Relaxed structures from a DFT study of these cases:
- an O vacancy near the interface of amorphous HfO2 on amorphous InGaZn4O7
- an O vacancy with added 2 H near the interface of amorphous HfO2 on amorphous InGaZn4O7

They can include metastable forms and reference structures, such as a clean host or a free molecule. Learned potentials proposed many of the starting structures, and made any amorphous part.

A periodic cell (Ga11H2Hf40In11O156Zn44), relaxed in r2SCAN:
264
Lattice="11 0 0 0 11 0 0 0 26.5684" pbc="T T T"
O 4.51 8.629 0.112
O 3.029 6.465 0.642
O 10.978 7.148 0.579
In 1.427 2.569 0.844
H 9.961 9.56 0.759
O 6.918 9.092 0.945
Zn 0.034 10.817 1.012
Zn 7.365 7.175 1.102
O 1.878 9.994 1.189
O 6.234 5.598 1.276
Zn 2.907 8.384 1.361
O 5.201 0.056 1.525
Zn 5.671 1.967 1.496
O 1.356 4.537 1.484
In 7.826 10.787 1.803
O 10.781 1.689 1.945
Zn 4.418 5.816 1.981
Zn 3.29 0.071 2.071
Zn 10.243 7.798 2.26
O 7.518 1.812 2.384
Zn 5.543 9.128 2.434
O 2.551 1.843 2.48
O 5.102 3.555 2.476
O 8.889 4.233 2.634
Ga 9.216 2.45 2.748
Zn 6.887 4.334 2.659
H 9.371 10.888 2.748
O 8.428 7.305 2.78
O 4.259 7.783 2.766
Zn 1.431 5.169 3.263
Zn 0.876 1.833 3.693
O 3.371 5.478 3.688
O 0.071 6.445 3.709
O 6.895 9.941 3.655
In 3.607 3.226 3.799
O 10.303 9.037 3.925
O 3.87 10.555 3.931
In 8.964 5.716 4.147
Zn 5.635 0.21 4.404
Zn 8.168 8.676 4.409
O 9.883 1.926 4.463
O 1.617 3.511 4.466
Ga 3.689 7.158 4.465
Zn 9.947 10.914 4.469
O 7.005 4.87 4.591
O 2.183 8.32 4.585
Ga 0.415 7.871 4.847
O 4.955 2.069 4.991
O 1.186 0.294 5.053
Ga 2.651 10.047 5.15
Zn 6.305 3.359 5.473
O 8.198 7.197 5.668
O 5.011 7.41 5.693
O 9.932 4.945 5.892
Zn 0.916 4.639 5.967
O 8.855 10.438 6.027
Zn 9.475 3.041 6.083
Zn 6.457 6.138 6.09
O 5.937 10.869 6.389
O 2.16 6.001 6.474
Ga 1.094 1.317 6.615
O 0.015 7.921 6.623
O 7.685 2.422 6.717
Zn 4.593 1.314 6.758
Zn 5.297 9.003 6.76
O 3.292 9.595 6.846
Ga 7.631 0.504 6.901
O 0.336 2.939 6.947
O 5.289 4.506 6.871
In 9.393 6.565 7.338
Zn 10.094 9.576 7.302
O 2.774 1.184 7.389
Zn 3.631 5.257 7.477
O 0.111 0.218 7.727
Zn 1.829 7.51 7.703
O 7.567 5.524 7.975
O 6.302 8.343 8.342
In 6.532 3.651 8.416
Ga 2.627 10.453 8.441
O 5.187 2.017 8.488
O 7.686 0.262 8.715
Zn 0.602 3.879 8.718
O 10.657 5.581 8.737
O 9.351 8.405 8.735
O 2.558 4.121 8.929
O 3.489 6.868 8.882
O 1.493 9.032 8.882
Zn 3.272 2.337 9.209
Ga 0.22 0.916 9.437
Zn 4.592 8.358 9.455
Zn 5.731 0.539 9.588
In 6.694 6.457 9.617
O 4.177 10.257 9.572
O 2.02 0.753 9.828
O 10.643 2.582 9.817
In 7.669 9.343 9.793
O 5.335 4.867 10.04
In 10.911 8.936 10.284
Zn 8.272 1.345 10.406
O 7.358 3.103 10.394
O 10.083 10.874 10.385
In 3.287 5.483 10.466
Ga 10.259 5.911 10.476
O 8.405 6.11 10.879
O 6.028 8 10.859
O 4.058 2.087 11.037
O 0.507 7.117 11.082
O 6.887 10.994 11.072
Zn 5.572 3.325 11.366
O 8.914 8.864 11.492
In 3.326 10.979 11.517
Zn 8.4 4.251 11.628
O 10.405 4.543 11.724
Zn 10.763 2.619 11.776
O 1.585 9.799 11.933
O 2.276 4.589 12.095
O 3.704 6.88 12.111
Zn 2.055 7.954 12.159
Zn 9.408 10.617 12.245
O 9.075 1.591 12.29
Zn 2.744 2.661 12.403
Zn 8.296 7.38 12.544
Ga 5.157 7.946 12.584
O 4.711 9.741 12.582
Zn 6.382 10.779 12.928
O 1.017 1.827 12.979
Zn 0.569 5.446 13.06
O 5.147 4.007 13.162
O 6.545 7.02 13.418
O 3.72 0.944 13.459
O 8.184 4.101 13.56
Zn 3.49 5.128 13.613
Zn 1.056 10.867 13.685
O 6.547 1.611 13.778
O 1.398 7.117 13.776
Ga 8.278 2.27 13.863
O 9.556 6.666 13.871
O 10.218 9.972 13.871
Zn 6.486 5.078 13.979
Zn 10.756 8.123 14.316
O 7.175 9.589 14.271
O 2.963 3.212 14.398
O 10.948 4.275 14.634
Zn 4.089 10.27 14.596
Hf 4.814 2.237 14.675
O 4.529 8.212 14.719
O 2.198 9.733 14.885
Hf 1.15 2.7 14.992
O 9.334 1.529 15.177
Hf 9.297 5.261 15.335
O 3.128 5.762 15.442
Hf 2.591 7.718 15.414
Hf 8.753 10.329 15.362
Hf 6.522 7.842 15.52
O 0.994 0.864 15.608
O 7.282 5.891 15.606
O 4.777 0.692 16.022
O 5.131 3.77 16.035
O 8.482 8.346 16.105
O 8.228 3.759 16.235
O 0.658 7.955 16.15
O 7.548 0.473 16.531
O 10.256 10.008 16.619
O 1.867 3.312 16.816
Hf 1.324 10.279 16.86
O 5.409 6.569 17.015
O 5.891 9.107 16.999
Hf 3.422 4.631 17.119
O 9.842 6.029 17.116
Hf 8.762 2.061 17.222
O 2.916 8.764 17.193
Hf 6.633 4.715 17.377
Hf 10.108 8.038 17.45
Hf 5.867 0.073 17.66
O 1.978 0.683 18.088
O 10.291 3.512 18.061
Hf 4.496 7.926 18.185
O 10.193 1.032 18.294
O 7.28 2.864 18.333
O 3.014 6.22 18.326
Hf 0.947 2.294 18.522
O 4.924 4.262 18.502
O 0.34 9.393 18.643
O 7.722 5.812 18.746
O 8.771 8.662 18.911
O 7.538 0.288 18.995
O 4.757 9.876 18.969
O 5.119 1.483 19.206
O 2.358 3.786 19.23
Hf 9.609 5.1 19.178
O 0.336 6.837 19.322
Hf 9.403 10.598 19.564
O 5.675 7.418 19.821
Hf 4.231 3.216 20.091
Hf 1.891 5.662 20.086
Hf 7.255 1.982 20.309
Hf 7.701 7.67 20.284
O 8.697 3.631 20.377
Hf 1.107 8.758 20.357
O 0.678 1.978 20.527
O 2.799 7.565 20.629
O 2.437 10.293 20.6
Hf 4.395 10.958 20.567
O 10.993 4.666 20.733
O 9.028 1.113 20.842
O 9.031 6.397 20.933
O 5.945 3.401 21.107
O 10.929 10.331 21.056
O 3.383 1.653 21.214
O 3.63 4.997 21.192
O 8.403 9.515 21.288
O 6.207 0.52 21.429
Hf 10.057 2.73 21.572
Hf 4.74 7.364 21.656
Hf 1.63 0.704 21.875
O 4.767 9.434 21.894
O 0.038 7.974 22.056
O 6.758 7.984 22.15
O 1.467 5.926 22.314
Hf 10.281 5.89 22.451
O 5.82 5.872 22.611
O 7.922 2.53 22.667
Hf 6.665 10.039 22.699
Hf 9.954 9.865 22.849
O 10.872 1.141 22.947
O 1.799 3.219 22.945
Hf 6.599 4.051 22.969
Hf 3.002 4.657 23.136
O 1.665 9.729 23.079
O 10.373 3.94 23.199
O 3.652 7.305 23.375
Hf 1.634 7.716 23.448
O 8.345 5.474 23.453
O 4.677 3.471 23.616
O 8.348 10.869 23.574
O 8.937 8.203 23.715
O 2.362 0.978 23.851
Hf 7.164 7.073 24.059
O 5.809 0.606 24.257
Hf 0.598 2.451 24.487
O 0.042 6.689 24.477
O 6.178 8.918 24.504
Hf 7.823 1.505 24.668
Hf 4.089 1.891 24.848
O 10.789 9.675 24.783
Zn 9.208 4.137 24.889
O 2.531 5.662 24.852
O 7.237 3.569 24.967
O 9.607 2.118 25.109
Hf 1.89 10.414 25.131
O 5.665 6.115 25.209
O 2.18 8.36 25.311
Hf 3.988 7.152 25.477
O 2.436 2.904 25.603
Hf 9.931 8.022 25.554
O 3.752 0.031 25.765
O 0.065 4.117 25.753
O 8.218 7.059 25.904
O 0.817 0.897 26.065
Hf 5.677 10.222 26.05
O 5.126 2.66 26.348
Zn 5.994 4.429 26.251
O 7.396 0.429 26.358
Hf 1.163 5.672 26.405

A periodic cell (Ga11H2Hf40In11O156Zn44), relaxed in r2SCAN:
264
Lattice="11 0 0 0 11 0 0 0 26.5684" pbc="T T T"
O 4.392 8.658 0.14
O 10.842 7.024 0.436
O 3.022 6.404 0.578
In 1.493 2.618 0.832
O 6.897 8.999 0.874
O 1.877 10.174 0.993
Zn 7.472 7.125 1.126
Zn 0.084 10.973 1.091
O 6.231 5.606 1.307
Zn 5.847 1.868 1.429
Zn 2.673 8.36 1.446
H 9.741 10.063 1.381
O 5.224 0.009 1.483
O 1.299 4.567 1.485
In 7.947 10.635 1.642
Zn 4.442 6.017 1.933
Zn 3.332 0.1 2.005
O 10.861 1.732 2.041
O 7.737 1.566 2.349
Zn 10.579 7.646 2.29
H 1.263 8.02 2.31
O 2.627 1.884 2.446
Zn 5.553 9.155 2.39
O 5.323 3.344 2.535
O 8.881 4.189 2.704
Zn 6.904 4.39 2.701
O 8.667 7.306 2.712
Ga 9.278 2.43 2.817
O 4.239 7.853 2.782
Zn 1.529 5.204 3.256
O 3.482 5.488 3.642
O 7.049 9.948 3.551
Zn 0.987 1.888 3.719
In 3.722 3.234 3.765
O 0.132 6.386 3.905
O 3.945 10.585 3.886
O 10.331 9.178 4.027
In 9.006 5.727 4.178
Zn 5.75 0.212 4.349
Zn 8.312 8.702 4.371
O 9.94 1.888 4.528
O 1.725 3.547 4.467
Ga 3.728 7.176 4.484
O 7.028 4.909 4.624
O 2.252 8.353 4.748
Zn 10.178 10.958 4.762
Ga 0.46 7.943 4.875
O 5.008 2.057 5.018
O 1.304 0.358 5.089
Ga 2.772 10.095 5.163
Zn 6.327 3.379 5.49
O 8.244 7.229 5.648
O 5.058 7.434 5.701
Zn 0.925 4.683 5.937
O 9.928 4.931 5.937
Zn 9.51 3.04 6.143
Zn 6.495 6.166 6.114
O 8.908 10.452 6.134
O 6.026 10.87 6.333
O 2.2 6 6.482
Ga 1.188 1.379 6.659
O 7.719 2.442 6.75
O 0.038 7.929 6.654
Zn 4.652 1.272 6.767
Zn 5.377 9.024 6.764
Ga 7.67 0.528 6.944
O 5.319 4.517 6.889
O 3.434 9.737 6.865
O 0.39 2.98 6.952
In 9.415 6.584 7.344
Zn 10.158 9.578 7.384
O 2.839 1.252 7.453
Zn 3.656 5.25 7.488
O 0.174 0.255 7.726
Zn 1.822 7.476 7.734
O 7.586 5.554 7.976
In 6.561 3.662 8.426
O 6.337 8.36 8.361
O 5.242 2.011 8.496
Ga 2.668 10.476 8.463
Zn 0.636 3.907 8.726
O 10.693 5.606 8.742
O 7.694 0.276 8.754
O 9.385 8.402 8.778
O 2.59 4.136 8.947
O 3.505 6.882 8.895
O 1.518 9.052 8.858
Zn 3.321 2.355 9.213
Ga 0.247 0.934 9.449
Zn 4.613 8.369 9.457
Zn 5.744 0.556 9.64
In 6.711 6.471 9.626
O 4.201 10.263 9.609
O 10.671 2.602 9.815
In 7.699 9.353 9.816
O 2.039 0.753 9.857
O 5.356 4.881 10.05
In 10.962 8.959 10.316
Zn 8.28 1.359 10.42
O 7.378 3.12 10.404
O 10.104 10.886 10.385
In 3.305 5.493 10.477
Ga 10.275 5.933 10.477
O 8.422 6.127 10.882
O 6.042 8.008 10.872
O 4.085 2.091 11.042
O 0.542 7.121 11.075
O 6.911 10.995 11.107
Zn 5.589 3.337 11.371
O 8.939 8.875 11.512
In 3.325 10.978 11.531
Zn 8.416 4.27 11.631
O 10.416 4.558 11.722
Zn 10.773 2.634 11.775
O 1.581 9.783 11.929
O 2.282 4.587 12.096
O 3.717 6.874 12.13
Zn 2.071 7.945 12.172
Zn 9.41 10.634 12.249
O 9.087 1.605 12.293
Zn 2.749 2.661 12.397
Zn 8.298 7.393 12.55
Ga 5.165 7.949 12.591
O 4.708 9.74 12.598
Zn 6.379 10.777 12.949
O 1.019 1.819 12.973
Zn 0.575 5.44 13.066
O 5.144 4.004 13.167
O 6.55 7.021 13.423
O 3.708 0.942 13.459
O 8.181 4.103 13.557
Zn 3.49 5.122 13.617
Zn 1.046 10.863 13.688
O 6.543 1.614 13.783
O 1.388 7.113 13.777
Ga 8.274 2.271 13.864
O 9.551 6.662 13.873
O 10.211 9.973 13.876
Zn 6.481 5.082 13.97
Zn 10.747 8.122 14.319
O 7.163 9.58 14.283
O 2.955 3.207 14.398
O 10.938 4.264 14.628
Zn 4.08 10.264 14.603
Hf 4.806 2.232 14.675
O 4.523 8.207 14.727
O 2.186 9.725 14.877
Hf 1.141 2.69 14.986
O 9.323 1.519 15.177
Hf 9.281 5.249 15.323
O 3.109 5.754 15.438
Hf 2.582 7.711 15.411
Hf 8.743 10.317 15.37
Hf 6.513 7.834 15.53
O 0.987 0.857 15.613
O 7.266 5.883 15.604
O 4.765 0.682 16.017
O 5.106 3.762 16.033
O 0.65 7.941 16.149
O 8.472 8.334 16.108
O 8.203 3.747 16.22
O 7.534 0.457 16.536
O 10.252 9.99 16.616
O 1.847 3.296 16.813
Hf 1.312 10.266 16.858
O 5.384 6.561 17.006
O 5.881 9.095 17.019
Hf 3.394 4.623 17.114
O 9.82 6.012 17.104
Hf 8.742 2.054 17.212
O 2.897 8.76 17.184
Hf 6.606 4.703 17.362
Hf 10.106 8.018 17.455
Hf 5.843 0.062 17.666
O 10.264 3.494 18.047
O 1.958 0.661 18.108
Hf 4.472 7.918 18.179
O 10.162 1.015 18.29
O 7.25 2.849 18.318
O 2.987 6.216 18.317
Hf 0.917 2.275 18.516
O 4.894 4.258 18.494
O 0.335 9.38 18.639
O 7.69 5.808 18.721
O 8.756 8.658 18.901
O 7.494 0.268 19.001
O 4.694 9.879 18.963
Hf 9.577 5.095 19.15
O 5.089 1.478 19.204
O 2.322 3.778 19.217
O 0.288 6.811 19.277
Hf 9.365 10.59 19.573
O 5.636 7.408 19.812
Hf 4.193 3.208 20.076
Hf 1.849 5.653 20.067
Hf 7.215 1.978 20.295
Hf 7.667 7.666 20.259
O 8.658 3.628 20.364
Hf 1.073 8.764 20.359
O 0.636 1.965 20.519
O 2.757 7.555 20.624
Hf 4.359 10.96 20.572
O 10.955 4.653 20.707
O 2.405 10.27 20.723
O 8.985 1.117 20.83
O 8.991 6.387 20.892
O 5.91 3.409 21.083
O 10.878 10.327 21.058
O 3.345 1.655 21.207
O 3.582 4.965 21.192
O 8.36 9.508 21.279
O 6.175 0.515 21.424
Hf 10.018 2.726 21.552
Hf 4.692 7.356 21.648
Hf 1.579 0.736 21.912
O 4.769 9.424 21.859
O 0.019 7.934 22.002
O 6.723 7.938 22.125
O 1.444 5.891 22.27
Hf 10.236 5.875 22.404
O 7.862 2.516 22.656
O 5.711 5.862 22.654
Hf 6.667 10.006 22.654
O 1.712 3.133 22.881
Hf 9.977 9.855 22.899
O 10.799 1.141 22.956
Hf 6.54 4.037 22.951
Hf 2.921 4.572 23.11
O 10.312 3.939 23.181
O 1.343 9.735 23.191
O 8.263 5.453 23.398
O 3.631 7.471 23.377
Hf 1.609 7.676 23.424
O 4.619 3.43 23.58
O 8.902 8.161 23.64
O 8.326 10.851 23.561
O 2.314 0.931 23.884
Hf 7.072 7.033 24.04
O 5.759 0.604 24.237
O 10.994 6.635 24.36
Hf 0.518 2.457 24.49
O 6.137 8.896 24.478
Hf 7.767 1.493 24.622
O 2.474 5.724 24.736
Hf 4.06 1.867 24.842
Zn 9.13 4.142 24.861
O 7.158 3.565 24.952
O 10.592 9.702 25.024
O 9.53 2.139 25.108
O 5.588 6.115 25.236
Hf 1.794 10.409 25.24
O 2.052 8.331 25.321
Hf 9.858 7.892 25.443
O 2.411 2.985 25.533
Hf 3.934 7.199 25.471
O 3.716 0.024 25.747
O 0.016 4.124 25.722
O 8.143 6.971 25.852
Hf 5.618 10.194 26.015
O 0.754 1.008 26.07
O 7.327 0.413 26.315
Zn 5.922 4.423 26.265
O 5.076 2.636 26.368
Hf 1.149 5.65 26.351

A periodic cell (Ga11H2Hf40In11O156Zn44, charge +2), relaxed in r2SCAN:
264
Lattice="11 0 0 0 11 0 0 0 26.5684" pbc="T T T"
O 4.431 8.573 0.146
O 0.019 7.142 0.441
O 2.962 6.466 0.7
In 1.346 2.452 0.93
O 6.851 8.98 0.944
Zn 7.308 7.093 1.06
H 9.727 9.953 1.221
O 6.189 5.517 1.299
Zn 5.88 1.792 1.441
O 1.233 4.461 1.505
Zn 2.937 8.36 1.499
O 1.88 9.946 1.459
O 5.183 10.955 1.512
In 8.005 10.556 1.666
Zn 4.467 5.999 2.001
Zn 10.17 7.258 2.074
Zn 0.151 10.388 2.085
Zn 3.35 0.089 2.153
O 10.841 1.489 2.176
O 7.765 1.479 2.396
O 2.601 1.86 2.514
Zn 5.579 9.143 2.533
O 5.389 3.253 2.579
Zn 6.933 4.359 2.71
O 8.443 7.171 2.716
O 8.913 4.135 2.768
Ga 9.277 2.362 2.902
O 4.293 7.796 2.894
Zn 1.513 5.182 3.24
O 3.47 5.44 3.629
O 7.044 9.991 3.628
O 0.142 6.542 3.654
Zn 0.992 1.915 3.812
In 3.741 3.231 3.755
O 10.513 9.452 3.779
O 4.007 10.613 3.999
In 8.953 5.746 4.224
Zn 5.783 0.312 4.384
O 1.737 3.583 4.486
O 9.957 1.94 4.636
O 7.018 4.935 4.643
Ga 3.636 7.069 4.633
O 2.235 8.407 4.553
Ga 0.428 8.077 4.678
Zn 8.055 8.924 4.823
Zn 10.194 0.026 4.896
O 1.318 0.373 5.145
O 5.028 2.099 5.054
Ga 2.77 10.083 5.183
Zn 6.361 3.4 5.519
O 8.249 7.269 5.687
O 5.063 7.438 5.732
O 10.036 5.038 5.902
Zn 1.045 4.777 5.951
O 8.862 10.355 6.124
Zn 9.57 3.144 6.206
Zn 6.484 6.169 6.173
O 2.4 6.164 6.26
O 6.024 10.882 6.379
O 0.067 8.009 6.475
Ga 1.208 1.454 6.681
Zn 4.691 1.34 6.795
O 7.77 2.463 6.757
Zn 5.345 9.034 6.786
O 5.323 4.532 6.906
O 3.309 9.543 6.897
Ga 7.691 0.548 6.963
O 0.491 3.102 6.956
O 2.865 1.185 7.428
In 9.465 6.66 7.354
Zn 10.335 9.61 7.441
Zn 3.692 5.348 7.513
Zn 1.996 7.73 7.522
O 10.997 0.457 7.663
O 7.607 5.589 7.96
In 6.565 3.704 8.448
O 6.353 8.392 8.361
O 5.238 2.051 8.522
Ga 2.662 10.514 8.477
O 10.688 5.632 8.733
O 9.42 8.432 8.745
O 1.342 9.205 8.715
O 7.709 0.316 8.762
Zn 0.648 3.952 8.766
O 2.61 4.202 8.9
O 3.459 6.974 8.856
Zn 3.314 2.408 9.22
Ga 0.205 0.99 9.435
Zn 4.641 8.399 9.478
In 6.738 6.506 9.627
O 4.173 10.287 9.605
Zn 5.729 0.589 9.663
O 2.008 0.818 9.825
O 10.661 2.662 9.83
In 7.726 9.391 9.798
O 5.336 4.945 10.029
In 10.964 8.996 10.348
Zn 8.257 1.408 10.428
O 7.359 3.173 10.417
O 10.089 10.918 10.368
In 3.278 5.567 10.46
Ga 10.291 5.971 10.473
O 8.437 6.166 10.876
O 6.055 8.045 10.872
O 4.069 2.126 11.038
O 0.583 7.15 11.037
O 6.906 0.019 11.1
Zn 5.562 3.399 11.367
In 3.303 0.028 11.536
O 8.95 8.899 11.496
Zn 8.423 4.315 11.639
O 10.421 4.603 11.726
Zn 10.769 2.675 11.79
O 1.567 9.819 11.896
O 2.287 4.627 12.084
O 3.713 6.925 12.099
Zn 2.076 7.99 12.171
Zn 9.399 10.674 12.234
O 9.078 1.643 12.279
Zn 2.739 2.704 12.406
Zn 8.29 7.427 12.547
Ga 5.16 7.988 12.587
O 4.688 9.777 12.583
Zn 6.359 10.807 12.94
O 1.011 1.86 12.989
Zn 0.578 5.466 13.072
O 5.133 4.038 13.166
O 6.54 7.042 13.41
O 3.688 0.98 13.458
O 8.18 4.134 13.561
Zn 3.486 5.154 13.621
Zn 1.022 10.92 13.699
O 6.527 1.639 13.774
Ga 8.255 2.301 13.846
O 1.377 7.147 13.758
O 9.538 6.692 13.873
O 10.203 10.009 13.856
Zn 6.476 5.104 13.971
Zn 10.734 8.157 14.293
O 7.145 9.594 14.259
O 2.954 3.248 14.404
O 10.937 4.299 14.639
Zn 4.065 10.294 14.596
Hf 4.797 2.258 14.678
O 4.505 8.23 14.702
O 2.165 9.77 14.873
Hf 1.149 2.739 15.01
O 9.288 1.532 15.158
Hf 9.275 5.28 15.326
Hf 8.719 10.351 15.34
O 3.091 5.792 15.446
Hf 2.561 7.747 15.391
Hf 6.497 7.848 15.503
O 0.957 0.908 15.633
O 7.258 5.904 15.607
O 4.753 0.699 16.01
O 5.107 3.789 16.032
O 0.624 7.97 16.126
O 8.448 8.359 16.088
O 8.203 3.775 16.23
O 7.522 0.466 16.541
O 10.218 10.027 16.594
O 1.862 3.343 16.842
Hf 1.283 10.291 16.851
O 5.354 6.54 16.998
O 5.859 9.095 16.99
Hf 3.408 4.676 17.125
O 9.805 6.031 17.124
Hf 8.741 2.068 17.189
O 2.877 8.76 17.181
Hf 6.597 4.699 17.357
Hf 10.06 8.046 17.407
Hf 5.829 0.057 17.652
O 10.258 3.504 18.045
O 1.937 0.677 18.103
Hf 4.466 7.92 18.155
O 10.137 1.029 18.302
O 7.234 2.817 18.304
O 2.998 6.23 18.386
Hf 0.914 2.294 18.519
O 4.891 4.234 18.504
O 0.288 9.385 18.603
O 7.671 5.801 18.746
O 8.741 8.625 18.907
O 7.464 0.214 19.006
O 4.711 9.855 18.963
O 5.087 1.456 19.223
Hf 9.554 5.075 19.165
O 2.309 3.759 19.287
O 0.326 6.821 19.342
Hf 9.348 10.573 19.529
O 5.614 7.385 19.808
Hf 4.191 3.186 20.083
Hf 1.843 5.629 20.12
Hf 7.185 1.926 20.272
Hf 7.654 7.621 20.254
Hf 1.031 8.715 20.312
O 8.623 3.585 20.361
O 0.613 1.959 20.528
O 2.38 10.244 20.601
Hf 4.341 10.912 20.572
O 10.924 4.632 20.725
O 8.951 1.057 20.839
O 2.687 7.547 20.779
O 8.977 6.353 20.92
O 10.86 10.295 21.025
O 5.897 3.331 21.131
O 3.322 1.613 21.2
O 3.658 5.03 21.17
O 8.35 9.461 21.297
O 6.15 0.459 21.444
Hf 9.969 2.672 21.556
Hf 4.701 7.279 21.63
Hf 1.563 0.669 21.829
O 4.692 9.362 21.903
O 10.986 7.917 22.005
O 6.699 7.905 22.139
O 1.433 5.831 22.307
Hf 10.244 5.828 22.417
O 7.909 2.463 22.703
O 5.768 5.791 22.661
Hf 6.591 9.963 22.693
Hf 9.882 9.811 22.801
O 10.828 1.129 22.939
O 1.871 3.253 23.014
Hf 6.577 3.968 22.979
Hf 3.104 4.688 23.138
O 1.49 9.708 23.062
O 10.353 3.869 23.192
Hf 1.637 7.663 23.309
O 8.303 5.391 23.449
O 3.617 7.122 23.37
O 8.905 8.091 23.632
O 8.279 10.781 23.585
O 4.666 3.4 23.668
O 2.283 0.932 23.837
Hf 7.084 6.986 24.046
O 5.717 0.535 24.291
Hf 0.594 2.5 24.415
O 0.077 6.619 24.373
O 6.113 8.831 24.514
Hf 7.771 1.43 24.665
Hf 4.021 1.817 24.882
Zn 9.144 4.061 24.884
O 2.581 5.512 24.941
O 10.654 9.657 24.87
O 7.193 3.493 24.998
Hf 1.77 10.339 25.045
O 9.569 2.012 25.14
O 2.164 8.331 25.188
O 5.615 6.066 25.259
Hf 9.905 7.88 25.393
Hf 3.926 7.104 25.501
O 2.334 2.757 25.703
O 10.99 4.085 25.735
O 3.613 10.942 25.774
O 8.202 6.974 25.879
H 10.652 0.766 26.031
O 0.627 0.855 26.042
Hf 5.583 10.151 26.063
Zn 5.906 4.337 26.267
O 7.315 0.362 26.36
O 5.072 2.557 26.39
Hf 1.168 5.565 26.394
